Relaxed structures from a DFT study of an adlayer of CH3 on Si-terminated C49-TiSi2(021) (axes a < c < b)

They can include metastable forms and reference structures, such as a clean host or a free molecule. Learned potentials proposed many of the starting structures, and made any amorphous part.

A slab (C7H21Si60Ti30), relaxed in rev-vdW-DF2 with the first 50 atoms held:
118
Lattice="11.7086 0 0 -1.6479 11.592 0 0 0 25" pbc="T T F"
Si 1.822 2.099 6
Si 10.859 4.418 6
Si 8.188 6.736 6
Si 5.517 9.055 6
Si 2.845 11.373 6
Si 8.806 2.053 6.371
Si 6.135 4.371 6.371
Si 3.464 6.689 6.371
Si 0.793 9.008 6.371
Si 9.83 11.326 6.371
Ti 7.108 0.096 7.026
Ti 4.437 2.414 7.026
Ti 1.766 4.732 7.026
Ti -0.906 7.051 7.026
Ti 8.132 9.369 7.026
Ti 11.299 2.226 7.299
Ti 8.627 4.544 7.299
Ti 5.956 6.863 7.299
Ti 3.285 9.181 7.299
Ti 0.614 11.499 7.299
Si 9.6 0.269 7.954
Si 6.929 2.587 7.954
Si 4.258 4.906 7.954
Si 1.586 7.224 7.954
Si -1.085 9.543 7.954
Si 4.876 0.222 8.325
Si 2.205 2.541 8.325
Si -0.466 4.859 8.325
Si 8.571 7.177 8.325
Si 5.9 9.496 8.325
Si 0.732 0.844 9.162
Si 9.77 3.162 9.162
Si 7.098 5.481 9.162
Si 4.427 7.799 9.162
Si 1.756 10.117 9.162
Si 7.717 0.797 9.533
Si 5.045 3.115 9.533
Si 2.374 5.434 9.533
Si -0.297 7.752 9.533
Si 8.74 10.07 9.533
Ti 3.347 1.158 10.188
Ti 0.676 3.477 10.188
Ti 9.713 5.795 10.188
Ti 7.042 8.114 10.188
Ti 4.371 10.432 10.188
Ti 10.209 0.97 10.46
Ti 7.538 3.289 10.46
Ti 4.866 5.607 10.46
Ti 2.195 7.926 10.46
Ti -0.476 10.244 10.46
Si 5.853 1.346 11.115
Si 3.18 3.666 11.115
Si 0.508 5.982 11.115
Si 9.545 8.3 11.121
Si 6.873 10.619 11.115
Si 1.095 1.261 11.467
Si 10.133 3.584 11.477
Si 7.459 5.897 11.466
Si 4.793 8.22 11.478
Si 2.117 10.536 11.468
Si 8.68 1.905 12.333
Si 5.996 4.208 12.32
Si 3.337 6.542 12.332
Si 0.657 8.846 12.325
Si 9.69 11.167 12.323
Si 3.927 1.829 12.799
Si 1.246 4.146 12.788
Si 10.297 6.454 12.799
Si 7.61 8.788 12.801
Si 4.948 11.094 12.79
Ti 11.227 2.135 13.278
Ti 8.542 4.463 13.285
Ti 5.886 6.769 13.283
Ti 3.204 9.098 13.28
Ti 0.532 11.409 13.302
Ti 6.473 2.017 13.595
Ti 3.764 4.368 13.591
Ti 1.134 6.647 13.596
Ti 10.145 8.985 13.607
Ti 7.453 11.324 13.591
Si 4.662 -0.001 14.206
Si 1.998 2.318 14.201
Si 11.014 4.61 14.234
Si 8.362 6.955 14.198
Si 5.671 9.254 14.232
Si 6.228 4.476 14.637
Si 0.914 9.094 14.64
Si 9.902 11.454 14.639
Si 8.868 2.124 14.752
Si 3.533 6.755 14.752
H 6.319 1.405 15.688
H 3.544 3.826 15.722
H 0.992 6.044 15.679
H 9.951 8.399 15.742
H 7.276 10.768 15.707
C 5.349 0.836 15.789
C 2.645 3.152 15.805
C 0.016 5.487 15.792
C 9.02 7.769 15.808
C 6.357 10.124 15.805
H 4.621 1.53 16.219
H -0.704 6.194 16.213
H 1.857 3.748 16.273
H 8.254 8.403 16.264
H 5.588 10.752 16.266
H 5.576 0.067 16.542
H 2.952 2.373 16.517
H 9.281 6.979 16.527
H 6.649 9.358 16.538
C 9.168 2.45 16.622
H 0.243 4.732 16.56
C 3.828 7.091 16.621
H 10.237 2.338 16.861
H 8.84 3.466 16.89
H 4.9 7.005 16.858
H 3.477 8.099 16.888
H 8.598 1.725 17.225
H 3.276 6.353 17.226

A slab (C10H30Si60Ti30), relaxed in rev-vdW-DF2 with the first 50 atoms held:
130
Lattice="11.7086 0 0 -1.6479 11.592 0 0 0 25" pbc="T T F"
Si 1.822 2.099 6
Si 10.859 4.418 6
Si 8.188 6.736 6
Si 5.517 9.055 6
Si 2.845 11.373 6
Si 8.806 2.053 6.371
Si 6.135 4.371 6.371
Si 3.464 6.689 6.371
Si 0.793 9.008 6.371
Si 9.83 11.326 6.371
Ti 7.108 0.096 7.026
Ti 4.437 2.414 7.026
Ti 1.766 4.732 7.026
Ti -0.906 7.051 7.026
Ti 8.132 9.369 7.026
Ti 11.299 2.226 7.299
Ti 8.627 4.544 7.299
Ti 5.956 6.863 7.299
Ti 3.285 9.181 7.299
Ti 0.614 11.499 7.299
Si 9.6 0.269 7.954
Si 6.929 2.587 7.954
Si 4.258 4.906 7.954
Si 1.586 7.224 7.954
Si -1.085 9.543 7.954
Si 4.876 0.222 8.325
Si 2.205 2.541 8.325
Si -0.466 4.859 8.325
Si 8.571 7.177 8.325
Si 5.9 9.496 8.325
Si 0.732 0.844 9.162
Si 9.77 3.162 9.162
Si 7.098 5.481 9.162
Si 4.427 7.799 9.162
Si 1.756 10.117 9.162
Si 7.717 0.797 9.533
Si 5.045 3.115 9.533
Si 2.374 5.434 9.533
Si -0.297 7.752 9.533
Si 8.74 10.07 9.533
Ti 3.347 1.158 10.188
Ti 0.676 3.477 10.188
Ti 9.713 5.795 10.188
Ti 7.042 8.114 10.188
Ti 4.371 10.432 10.188
Ti 10.209 0.97 10.46
Ti 7.538 3.289 10.46
Ti 4.866 5.607 10.46
Ti 2.195 7.926 10.46
Ti -0.476 10.244 10.46
Si 5.851 1.346 11.118
Si 3.181 3.665 11.122
Si 0.51 5.983 11.119
Si 9.546 8.301 11.119
Si 6.875 10.619 11.119
Si 1.094 1.262 11.475
Si 10.129 3.577 11.476
Si 7.46 5.896 11.475
Si 4.787 8.217 11.475
Si 2.114 10.532 11.476
Si 8.671 1.893 12.338
Si 6.003 4.215 12.343
Si 3.332 6.535 12.343
Si 0.655 8.85 12.339
Si 9.698 11.173 12.342
Si 3.92 1.82 12.8
Si 1.246 4.14 12.8
Si 10.282 6.454 12.8
Si 7.613 8.774 12.798
Si 4.938 11.093 12.798
Ti 11.213 2.133 13.259
Ti 8.545 4.444 13.26
Ti 5.873 6.768 13.256
Ti 3.196 9.088 13.261
Ti 0.531 11.404 13.259
Ti 6.455 2.032 13.593
Ti 3.786 4.355 13.606
Ti 1.111 6.671 13.596
Ti 10.147 8.989 13.596
Ti 7.478 11.306 13.595
Si 1.977 2.296 14.21
Si 11.009 4.61 14.216
Si 8.337 6.928 14.212
Si 5.668 9.251 14.21
Si 2.995 11.565 14.215
Si 8.866 2.119 14.776
Si 6.203 4.443 14.774
Si 3.528 6.77 14.774
Si 0.847 9.078 14.777
Si 9.899 11.406 14.77
H 6.283 1.444 15.673
H 3.599 3.782 15.69
H 0.947 6.073 15.677
H 9.97 8.4 15.68
H 7.309 10.721 15.675
C 5.34 0.833 15.789
C 2.665 3.153 15.79
C -0.004 5.472 15.79
C 9.03 7.784 15.789
C 6.364 10.111 15.784
H 4.595 1.492 16.244
H 1.908 3.795 16.249
H -0.745 6.139 16.241
H 8.28 8.438 16.245
H 5.618 10.768 16.241
H 5.619 0.068 16.529
H 2.947 2.382 16.522
H 0.265 4.707 16.534
H 9.305 7.016 16.527
H 6.638 9.344 16.524
C 0.224 0.263 16.605
C 6.571 4.766 16.637
C 3.881 7.189 16.621
C 9.051 2.293 16.688
C 0.995 9.262 16.692
H 1.302 0.154 16.797
H -0.058 1.307 16.802
H 7.655 4.75 16.816
H 4.962 7.29 16.785
H 3.407 8.141 16.893
H 9.768 3.082 16.966
H 6.181 5.742 16.951
H 1.768 9.991 16.983
H 9.4 1.34 17.111
H 8.079 2.535 17.14
H 1.247 8.287 17.136
H 0.034 9.589 17.111
H 6.1 3.989 17.264
H 3.498 6.397 17.288
H 9.735 11.203 17.305

A slab (C10H30Si60Ti30), relaxed in rev-vdW-DF2 with the first 50 atoms held:
130
Lattice="11.7086 0 0 -1.6479 11.592 0 0 0 25" pbc="T T F"
Si 1.822 2.099 6
Si 10.859 4.418 6
Si 8.188 6.736 6
Si 5.517 9.055 6
Si 2.845 11.373 6
Si 8.806 2.053 6.371
Si 6.135 4.371 6.371
Si 3.464 6.689 6.371
Si 0.793 9.008 6.371
Si 9.83 11.326 6.371
Ti 7.108 0.096 7.026
Ti 4.437 2.414 7.026
Ti 1.766 4.732 7.026
Ti -0.906 7.051 7.026
Ti 8.132 9.369 7.026
Ti 11.299 2.226 7.299
Ti 8.627 4.544 7.299
Ti 5.956 6.863 7.299
Ti 3.285 9.181 7.299
Ti 0.614 11.499 7.299
Si 9.6 0.269 7.954
Si 6.929 2.587 7.954
Si 4.258 4.906 7.954
Si 1.586 7.224 7.954
Si -1.085 9.543 7.954
Si 4.876 0.222 8.325
Si 2.205 2.541 8.325
Si -0.466 4.859 8.325
Si 8.571 7.177 8.325
Si 5.9 9.496 8.325
Si 0.732 0.844 9.162
Si 9.77 3.162 9.162
Si 7.098 5.481 9.162
Si 4.427 7.799 9.162
Si 1.756 10.117 9.162
Si 7.717 0.797 9.533
Si 5.045 3.115 9.533
Si 2.374 5.434 9.533
Si -0.297 7.752 9.533
Si 8.74 10.07 9.533
Ti 3.347 1.158 10.188
Ti 0.676 3.477 10.188
Ti 9.713 5.795 10.188
Ti 7.042 8.114 10.188
Ti 4.371 10.432 10.188
Ti 10.209 0.97 10.46
Ti 7.538 3.289 10.46
Ti 4.866 5.607 10.46
Ti 2.195 7.926 10.46
Ti -0.476 10.244 10.46
Si 5.853 1.346 11.12
Si 3.18 3.665 11.12
Si 0.51 5.982 11.12
Si 9.547 8.302 11.118
Si 6.875 10.62 11.121
Si 1.093 1.259 11.475
Si 10.13 3.581 11.476
Si 7.457 5.896 11.476
Si 4.789 8.217 11.475
Si 2.114 10.532 11.476
Si 8.674 1.901 12.344
Si 5.999 4.213 12.34
Si 3.332 6.536 12.342
Si 0.658 8.849 12.34
Si 9.697 11.169 12.342
Si 3.915 1.815 12.8
Si 1.249 4.139 12.799
Si 10.281 6.456 12.797
Si 7.614 8.775 12.8
Si 4.942 11.096 12.801
Ti 11.216 2.131 13.256
Ti 8.539 4.452 13.261
Ti 5.874 6.767 13.259
Ti 3.199 9.088 13.258
Ti 0.53 11.4 13.261
Ti 6.453 2.035 13.598
Ti 3.783 4.351 13.596
Ti 1.112 6.67 13.596
Ti 10.149 8.988 13.594
Ti 7.481 11.31 13.605
Si 1.971 2.292 14.214
Si 11.011 4.614 14.208
Si 8.339 6.93 14.215
Si 5.671 9.251 14.21
Si 2.995 11.563 14.216
Si 8.87 2.132 14.775
Si 6.193 4.442 14.777
Si 3.533 6.768 14.771
Si 0.854 9.077 14.777
Si 9.898 11.401 14.776
H 6.279 1.444 15.681
H 3.614 3.755 15.679
H 0.938 6.096 15.674
H 9.977 8.412 15.669
H 7.301 10.722 15.692
C 5.335 0.832 15.792
C 2.667 3.148 15.789
C -0.001 5.477 15.781
C 9.038 7.795 15.786
C 6.361 10.103 15.791
H 4.588 1.489 16.247
H 1.923 3.809 16.244
H -0.752 6.125 16.242
H 8.29 8.45 16.243
H 5.608 10.753 16.248
H 5.613 0.065 16.531
H 2.937 2.379 16.528
H 0.282 4.708 16.516
H 9.324 7.032 16.526
H 6.632 9.331 16.526
C 0.185 0.11 16.647
C 9.233 2.554 16.62
C 3.916 7.218 16.608
C 6.341 4.63 16.692
C 1.041 9.251 16.69
H 1.268 0.112 16.836
H 10.316 2.669 16.772
H 4.993 7.105 16.802
H 3.636 8.262 16.803
H 8.749 3.498 16.898
H 11.48 1.072 16.974
H 7.113 5.36 16.985
H 1.765 10.036 16.965
H 6.595 3.655 17.137
H 5.378 4.954 17.111
H 1.384 8.296 17.113
H 0.072 9.5 17.142
H 8.869 1.756 17.289
H 3.363 6.567 17.306
H 9.783 10.906 17.254

A slab (C10H30Si60Ti30), relaxed in rev-vdW-DF2 with the first 50 atoms held:
130
Lattice="11.7086 0 0 -1.6479 11.592 0 0 0 25" pbc="T T F"
Si 1.822 2.099 6
Si 10.859 4.418 6
Si 8.188 6.736 6
Si 5.517 9.055 6
Si 2.845 11.373 6
Si 8.806 2.053 6.371
Si 6.135 4.371 6.371
Si 3.464 6.689 6.371
Si 0.793 9.008 6.371
Si 9.83 11.326 6.371
Ti 7.108 0.096 7.026
Ti 4.437 2.414 7.026
Ti 1.766 4.732 7.026
Ti -0.906 7.051 7.026
Ti 8.132 9.369 7.026
Ti 11.299 2.226 7.299
Ti 8.627 4.544 7.299
Ti 5.956 6.863 7.299
Ti 3.285 9.181 7.299
Ti 0.614 11.499 7.299
Si 9.6 0.269 7.954
Si 6.929 2.587 7.954
Si 4.258 4.906 7.954
Si 1.586 7.224 7.954
Si -1.085 9.543 7.954
Si 4.876 0.222 8.325
Si 2.205 2.541 8.325
Si -0.466 4.859 8.325
Si 8.571 7.177 8.325
Si 5.9 9.496 8.325
Si 0.732 0.844 9.162
Si 9.77 3.162 9.162
Si 7.098 5.481 9.162
Si 4.427 7.799 9.162
Si 1.756 10.117 9.162
Si 7.717 0.797 9.533
Si 5.045 3.115 9.533
Si 2.374 5.434 9.533
Si -0.297 7.752 9.533
Si 8.74 10.07 9.533
Ti 3.347 1.158 10.188
Ti 0.676 3.477 10.188
Ti 9.713 5.795 10.188
Ti 7.042 8.114 10.188
Ti 4.371 10.432 10.188
Ti 10.209 0.97 10.46
Ti 7.538 3.289 10.46
Ti 4.866 5.607 10.46
Ti 2.195 7.926 10.46
Ti -0.476 10.244 10.46
Si 5.852 1.347 11.122
Si 3.181 3.664 11.119
Si 0.509 5.983 11.12
Si 9.547 8.3 11.119
Si 6.875 10.62 11.118
Si 1.091 1.258 11.476
Si 10.131 3.578 11.475
Si 7.458 5.899 11.475
Si 4.785 8.213 11.476
Si 2.118 10.535 11.475
Si 8.674 1.897 12.343
Si 6.003 4.217 12.343
Si 3.326 6.531 12.339
Si 0.661 8.855 12.342
Si 9.695 11.166 12.338
Si 3.917 1.822 12.8
Si 1.245 4.136 12.8
Si 10.284 6.456 12.798
Si 7.61 8.774 12.798
Si 4.943 11.093 12.8
Ti 11.216 2.126 13.26
Ti 8.545 4.45 13.256
Ti 5.867 6.769 13.261
Ti 3.202 9.085 13.259
Ti 0.528 11.407 13.259
Ti 6.457 2.037 13.606
Ti 3.783 4.353 13.596
Ti 1.11 6.67 13.596
Ti 10.149 8.988 13.596
Ti 7.478 11.306 13.593
Si 1.972 2.291 14.216
Si 11.008 4.61 14.212
Si 8.339 6.932 14.211
Si 5.667 9.246 14.216
Si 3.001 11.57 14.21
Si 8.874 2.125 14.774
Si 6.199 4.452 14.774
Si 3.519 6.759 14.777
Si 0.862 9.087 14.77
Si 9.89 11.393 14.776
H 6.27 1.463 15.69
H 3.618 3.755 15.677
H 0.933 6.081 15.68
H 9.98 8.404 15.676
H 7.307 10.717 15.674
C 5.337 0.835 15.79
C 2.667 3.154 15.789
C -0.008 5.466 15.789
C 9.035 7.793 15.785
C 6.364 10.107 15.789
H 4.579 1.476 16.25
H 1.926 3.821 16.241
H -0.757 6.12 16.245
H 8.289 8.45 16.241
H 5.618 10.766 16.244
H 5.618 0.064 16.522
H 2.936 2.389 16.533
H 0.268 4.697 16.527
H 9.309 7.026 16.524
H 6.642 9.342 16.529
C 9.244 2.449 16.637
C 6.552 4.869 16.622
C 1.249 9.537 16.605
C 3.667 6.942 16.692
C -1.634 11.568 16.688
H 10.329 2.429 16.815
H 7.634 4.972 16.785
H 2.326 9.426 16.796
H 0.968 10.581 16.802
H 8.858 3.427 16.949
H 6.077 5.82 16.895
H 0.725 0.771 16.965
H 4.44 7.671 16.983
H 10.749 0.21 17.141
H 3.918 5.968 17.136
H 2.706 7.27 17.112
H -1.277 10.618 17.111
H 8.772 1.674 17.264
H 6.172 4.075 17.287
H 0.698 8.885 17.306

A slab (C10H30Si60Ti30), relaxed in rev-vdW-DF2 with the first 50 atoms held:
130
Lattice="11.7086 0 0 -1.6479 11.592 0 0 0 25" pbc="T T F"
Si 1.822 2.099 6
Si 10.859 4.418 6
Si 8.188 6.736 6
Si 5.517 9.055 6
Si 2.845 11.373 6
Si 8.806 2.053 6.371
Si 6.135 4.371 6.371
Si 3.464 6.689 6.371
Si 0.793 9.008 6.371
Si 9.83 11.326 6.371
Ti 7.108 0.096 7.026
Ti 4.437 2.414 7.026
Ti 1.766 4.732 7.026
Ti -0.906 7.051 7.026
Ti 8.132 9.369 7.026
Ti 11.299 2.226 7.299
Ti 8.627 4.544 7.299
Ti 5.956 6.863 7.299
Ti 3.285 9.181 7.299
Ti 0.614 11.499 7.299
Si 9.6 0.269 7.954
Si 6.929 2.587 7.954
Si 4.258 4.906 7.954
Si 1.586 7.224 7.954
Si -1.085 9.543 7.954
Si 4.876 0.222 8.325
Si 2.205 2.541 8.325
Si -0.466 4.859 8.325
Si 8.571 7.177 8.325
Si 5.9 9.496 8.325
Si 0.732 0.844 9.162
Si 9.77 3.162 9.162
Si 7.098 5.481 9.162
Si 4.427 7.799 9.162
Si 1.756 10.117 9.162
Si 7.717 0.797 9.533
Si 5.045 3.115 9.533
Si 2.374 5.434 9.533
Si -0.297 7.752 9.533
Si 8.74 10.07 9.533
Ti 3.347 1.158 10.188
Ti 0.676 3.477 10.188
Ti 9.713 5.795 10.188
Ti 7.042 8.114 10.188
Ti 4.371 10.432 10.188
Ti 10.209 0.97 10.46
Ti 7.538 3.289 10.46
Ti 4.866 5.607 10.46
Ti 2.195 7.926 10.46
Ti -0.476 10.244 10.46
Si 5.836 1.352 11.119
Si 3.166 3.666 11.139
Si 0.521 5.973 11.133
Si 9.559 8.294 11.117
Si 6.875 10.626 11.102
Si 1.095 1.254 11.475
Si 10.128 3.579 11.477
Si 7.472 5.898 11.453
Si 4.804 8.229 11.474
Si 2.12 10.544 11.468
Si 8.656 1.901 12.321
Si 5.995 4.205 12.311
Si 0.667 8.866 12.336
Si 9.694 11.162 12.327
Si 3.365 6.568 12.361
Si 10.33 6.429 12.846
Si 7.644 8.796 12.771
Si 4.946 11.116 12.77
Si 3.887 1.841 12.858
Si 1.222 4.112 12.903
Ti 11.199 2.102 13.247
Ti 5.936 6.771 13.248
Ti 8.519 4.455 13.259
Ti 3.211 9.126 13.261
Ti 0.53 11.383 13.253
Ti 6.46 2.023 13.59
Ti 3.789 4.416 13.574
Ti 1.15 6.718 13.565
Ti 10.161 8.998 13.593
Ti 7.483 11.327 13.566
Si 8.4 6.966 14.174
Si 5.722 9.289 14.162
Si 3.026 11.578 14.21
Si 1.938 2.205 14.303
Si 10.931 4.532 14.306
Si 6.215 4.495 14.626
Si 8.906 2.143 14.743
Si 0.874 9.068 14.776
Si 9.924 11.412 14.759
Si 3.8 7.095 14.889
H 1.455 5.627 15.284
H 2.887 4.672 15.534
C 2.535 5.732 15.531
H 6.961 11.137 15.592
H 6.25 1.562 15.674
H 9.589 8.761 15.681
C 6.467 10.127 15.724
C 5.424 0.801 15.784
C 9.094 7.751 15.782
C 2.342 2.414 16.178
C -0.63 4.935 16.189
H 7.206 9.488 16.219
H 9.822 7.09 16.26
H 5.869 0.022 16.418
H 4.639 1.308 16.356
H 3.329 2.86 16.374
H -0.232 5.934 16.418
H 5.663 10.346 16.441
H 8.271 7.928 16.49
H 2.315 1.417 16.641
H 10.072 4.855 16.622
H 2.52 5.974 16.607
C 4.588 7.33 16.641
H 5.558 7.839 16.6
C 11.628 0.03 16.675
C 8.896 2.351 16.661
H 1.583 3.033 16.676
H 0.007 4.192 16.69
C 1.136 9.335 16.668
H 8.276 3.219 16.934
H 1.451 10.365 16.897
H -0.12 1.09 16.959
H 1.911 8.65 17.042
H 8.458 1.451 17.123
H 9.905 2.487 17.075
H 4.751 6.334 17.085
H 9.106 11.117 17.118
H -0.819 11.177 17.102
H 0.2 9.124 17.21
H 3.921 7.907 17.305

A slab (C12H36Si60Ti30), relaxed in rev-vdW-DF2 with the first 50 atoms held:
138
Lattice="11.7086 0 0 -1.6479 11.592 0 0 0 25" pbc="T T F"
Si 1.822 2.099 6
Si 10.859 4.418 6
Si 8.188 6.736 6
Si 5.517 9.055 6
Si 2.845 11.373 6
Si 8.806 2.053 6.371
Si 6.135 4.371 6.371
Si 3.464 6.689 6.371
Si 0.793 9.008 6.371
Si 9.83 11.326 6.371
Ti 7.108 0.096 7.026
Ti 4.437 2.414 7.026
Ti 1.766 4.732 7.026
Ti -0.906 7.051 7.026
Ti 8.132 9.369 7.026
Ti 11.299 2.226 7.299
Ti 8.627 4.544 7.299
Ti 5.956 6.863 7.299
Ti 3.285 9.181 7.299
Ti 0.614 11.499 7.299
Si 9.6 0.269 7.954
Si 6.929 2.587 7.954
Si 4.258 4.906 7.954
Si 1.586 7.224 7.954
Si -1.085 9.543 7.954
Si 4.876 0.222 8.325
Si 2.205 2.541 8.325
Si -0.466 4.859 8.325
Si 8.571 7.177 8.325
Si 5.9 9.496 8.325
Si 0.732 0.844 9.162
Si 9.77 3.162 9.162
Si 7.098 5.481 9.162
Si 4.427 7.799 9.162
Si 1.756 10.117 9.162
Si 7.717 0.797 9.533
Si 5.045 3.115 9.533
Si 2.374 5.434 9.533
Si -0.297 7.752 9.533
Si 8.74 10.07 9.533
Ti 3.347 1.158 10.188
Ti 0.676 3.477 10.188
Ti 9.713 5.795 10.188
Ti 7.042 8.114 10.188
Ti 4.371 10.432 10.188
Ti 10.209 0.97 10.46
Ti 7.538 3.289 10.46
Ti 4.866 5.607 10.46
Ti 2.195 7.926 10.46
Ti -0.476 10.244 10.46
Si 5.842 1.357 11.106
Si 3.167 3.679 11.13
Si 0.505 5.979 11.149
Si 9.562 8.289 11.126
Si 6.885 10.613 11.106
Si 1.093 1.262 11.468
Si 10.125 3.57 11.475
Si 7.464 5.895 11.466
Si 4.801 8.227 11.463
Si 2.129 10.55 11.465
Si 8.659 1.884 12.319
Si 5.998 4.217 12.318
Si 9.695 11.171 12.32
Si 3.351 6.57 12.368
Si 0.694 8.884 12.368
Si 3.893 1.862 12.826
Si 7.664 8.753 12.823
Si 4.967 11.122 12.757
Si 1.21 4.119 12.896
Si 10.273 6.415 12.888
Ti 11.197 2.092 13.246
Ti 8.51 4.424 13.241
Ti 5.888 6.771 13.228
Ti 3.242 9.124 13.236
Ti 0.534 11.415 13.239
Ti 6.452 2.056 13.564
Ti 3.822 4.409 13.567
Ti 1.146 6.727 13.614
Ti 10.191 9.041 13.556
Ti 7.488 11.316 13.565
Si 4.706 0.024 14.158
Si 5.73 9.296 14.15
Si 1.953 2.225 14.28
Si 10.928 4.5 14.325
Si 8.296 6.878 14.277
Si 8.889 2.146 14.746
Si 6.197 4.495 14.758
Si 9.941 11.4 14.758
Si 3.803 7.146 14.922
Si 1.219 9.409 14.938
H 1.544 5.464 15.17
H -0.165 6.956 15.184
C 2.573 5.731 15.523
C -0.066 8.025 15.505
H -1.131 8.369 15.523
H 6.158 1.732 15.594
H 3.062 4.727 15.585
H 7.046 11.072 15.606
C 5.447 0.863 15.724
C 6.458 10.116 15.729
C 2.393 2.464 16.142
C 8.514 7.306 16.145
C -0.64 4.648 16.249
H 6.021 0.141 16.317
H 4.643 1.269 16.349
H 3.401 2.874 16.309
H 8.755 8.362 16.338
H 7.118 9.422 16.259
H 5.647 10.404 16.41
H 2.35 1.473 16.619
H 1.67 3.12 16.647
H -0.277 3.685 16.633
H 10.054 4.784 16.648
H 2.428 5.978 16.587
H 9.301 6.691 16.601
H 0.146 7.947 16.584
C 8.931 2.199 16.675
C 6.269 4.568 16.689
H -0.001 5.443 16.657
H 7.568 7.077 16.657
C 4.405 7.66 16.694
C 9.945 11.446 16.69
H 5.5 7.588 16.752
C 1.667 9.901 16.755
H 2.538 10.563 16.812
H 4.136 8.706 16.893
H 0.333 0.768 17.107
H 8.278 1.404 17.07
H 9.945 2.031 17.06
H 8.563 3.159 17.058
H 6.123 3.554 17.094
H 7.229 4.948 17.067
H 5.467 5.212 17.078
H -1.214 10.578 17.085
H 8.908 11.377 17.053
H 0.819 10.42 17.229
H 1.884 9 17.352
H 3.981 7.038 17.498

A slab (C12H36Si60Ti30), relaxed in rev-vdW-DF2 with the first 50 atoms held:
138
Lattice="11.7086 0 0 -1.6479 11.592 0 0 0 25" pbc="T T F"
Si 1.822 2.099 6
Si 10.859 4.418 6
Si 8.188 6.736 6
Si 5.517 9.055 6
Si 2.845 11.373 6
Si 8.806 2.053 6.371
Si 6.135 4.371 6.371
Si 3.464 6.689 6.371
Si 0.793 9.008 6.371
Si 9.83 11.326 6.371
Ti 7.108 0.096 7.026
Ti 4.437 2.414 7.026
Ti 1.766 4.732 7.026
Ti -0.906 7.051 7.026
Ti 8.132 9.369 7.026
Ti 11.299 2.226 7.299
Ti 8.627 4.544 7.299
Ti 5.956 6.863 7.299
Ti 3.285 9.181 7.299
Ti 0.614 11.499 7.299
Si 9.6 0.269 7.954
Si 6.929 2.587 7.954
Si 4.258 4.906 7.954
Si 1.586 7.224 7.954
Si -1.085 9.543 7.954
Si 4.876 0.222 8.325
Si 2.205 2.541 8.325
Si -0.466 4.859 8.325
Si 8.571 7.177 8.325
Si 5.9 9.496 8.325
Si 0.732 0.844 9.162
Si 9.77 3.162 9.162
Si 7.098 5.481 9.162
Si 4.427 7.799 9.162
Si 1.756 10.117 9.162
Si 7.717 0.797 9.533
Si 5.045 3.115 9.533
Si 2.374 5.434 9.533
Si -0.297 7.752 9.533
Si 8.74 10.07 9.533
Ti 3.347 1.158 10.188
Ti 0.676 3.477 10.188
Ti 9.713 5.795 10.188
Ti 7.042 8.114 10.188
Ti 4.371 10.432 10.188
Ti 10.209 0.97 10.46
Ti 7.538 3.289 10.46
Ti 4.866 5.607 10.46
Ti 2.195 7.926 10.46
Ti -0.476 10.244 10.46
Si 5.842 1.357 11.106
Si 3.167 3.679 11.13
Si 0.505 5.979 11.149
Si 9.562 8.289 11.126
Si 6.885 10.613 11.106
Si 1.093 1.262 11.468
Si 10.126 3.57 11.475
Si 7.465 5.895 11.466
Si 4.801 8.227 11.463
Si 2.129 10.55 11.465
Si 8.66 1.884 12.319
Si 5.998 4.216 12.318
Si 9.696 11.171 12.32
Si 3.351 6.57 12.367
Si 0.695 8.885 12.368
Si 3.893 1.862 12.826
Si 7.664 8.754 12.823
Si 4.968 11.121 12.757
Si 1.211 4.12 12.895
Si 10.273 6.416 12.888
Ti 11.198 2.092 13.246
Ti 8.511 4.423 13.241
Ti 5.889 6.77 13.227
Ti 3.242 9.124 13.236
Ti 0.535 11.416 13.239
Ti 6.452 2.056 13.564
Ti 3.822 4.408 13.568
Ti 1.146 6.728 13.613
Ti 10.191 9.041 13.556
Ti 7.488 11.316 13.565
Si 4.707 0.024 14.158
Si 5.729 9.295 14.15
Si 1.953 2.226 14.279
Si 10.929 4.5 14.325
Si 8.296 6.878 14.277
Si 8.889 2.145 14.746
Si 6.197 4.495 14.758
Si 9.942 11.399 14.759
Si 3.805 7.144 14.92
Si 1.22 9.409 14.938
H 1.542 5.464 15.167
H -0.164 6.957 15.183
C 2.568 5.736 15.524
C -0.066 8.026 15.505
H -1.131 8.368 15.521
H 6.152 1.736 15.595
H 3.059 4.734 15.595
H 7.032 11.079 15.607
C 5.448 0.861 15.725
C 6.457 10.114 15.729
C 2.399 2.469 16.14
C 8.514 7.304 16.145
C -0.638 4.648 16.249
H 6.028 0.141 16.313
H 3.409 2.874 16.303
H 8.756 8.359 16.34
H 7.127 9.426 16.254
H 4.643 1.26 16.353
H 5.645 10.39 16.415
H 2.351 1.479 16.62
H 1.68 3.129 16.645
H -0.271 3.686 16.632
H 10.055 4.777 16.649
H 2.418 5.992 16.585
H 9.301 6.687 16.6
H 0.144 7.948 16.584
C 8.932 2.198 16.675
C 6.275 4.567 16.689
H -0.004 5.446 16.657
H 7.568 7.074 16.656
C 4.411 7.649 16.693
H 5.508 7.614 16.737
C 9.947 11.453 16.691
C 1.671 9.903 16.754
H 2.557 10.546 16.808
H 4.107 8.681 16.916
H 0.325 0.782 17.102
H 8.279 1.403 17.07
H 9.946 2.031 17.06
H 8.563 3.158 17.058
H 6.123 3.555 17.095
H 7.238 4.941 17.064
H 5.478 5.216 17.08
H -1.201 10.594 17.09
H 8.912 11.375 17.055
H 0.835 10.447 17.221
H 1.867 9.003 17.359
H 4.02 6.998 17.491
